Relaxed structures from a DFT study of gaseous SnMe3(iPr); name: isopropyltrimethyltin

They can include metastable forms and fragments. An ion may have rearranged or come apart. Learned potentials proposed many of the starting structures.

The neutral form of SnMe3(iPr) (6 C, 16 H and 1 Sn atoms, singlet), relaxed in ωB97X-D3(BJ):
23
pbc="F F F"
Sn 0.208 0.751 -0.118
C 1.823 1.137 -1.463
H 1.82 2.191 -1.779
H 2.79 0.923 -0.984
H 1.738 0.509 -2.363
C -1.648 1.124 -1.111
H -1.705 2.17 -1.445
H -2.496 0.932 -0.436
H -1.756 0.475 -1.993
C 0.368 2.025 1.589
H 0.36 3.083 1.286
H 1.303 1.83 2.136
H -0.474 1.859 2.278
C 0.182 -2.23 -0.719
C 0.248 -1.305 0.499
C -0.886 -1.587 1.489
H -0.753 -2.08 -1.285
H 0.214 -3.295 -0.423
H 1.02 -2.056 -1.415
H 1.213 -1.463 1.012
H -0.875 -2.638 1.83
H -1.873 -1.406 1.029
H -0.819 -0.948 2.385

The cation of SnMe3(iPr) (6 C, 16 H and 1 Sn atoms, charge +1, doublet), relaxed in ωB97X-D3(BJ):
23
pbc="F F F"
Sn 0.159 1.034 -0.224
C 1.856 1.033 -1.473
H 2.137 2.078 -1.676
H 2.702 0.54 -0.975
H 1.642 0.534 -2.428
C -1.745 1.016 -1.126
H -1.941 2.023 -1.527
H -2.525 0.777 -0.392
H -1.778 0.3 -1.958
C 0.358 1.945 1.666
H 0.615 3.005 1.514
H 1.169 1.474 2.239
H -0.581 1.888 2.233
C 0.212 -2.105 -0.771
C 0.248 -1.337 0.51
C -0.883 -1.448 1.479
H -0.767 -2.043 -1.271
H 0.376 -3.175 -0.528
H 1.012 -1.818 -1.469
H 1.246 -1.167 0.946
H -0.826 -2.45 1.95
H -1.865 -1.387 0.986
H -0.824 -0.715 2.297
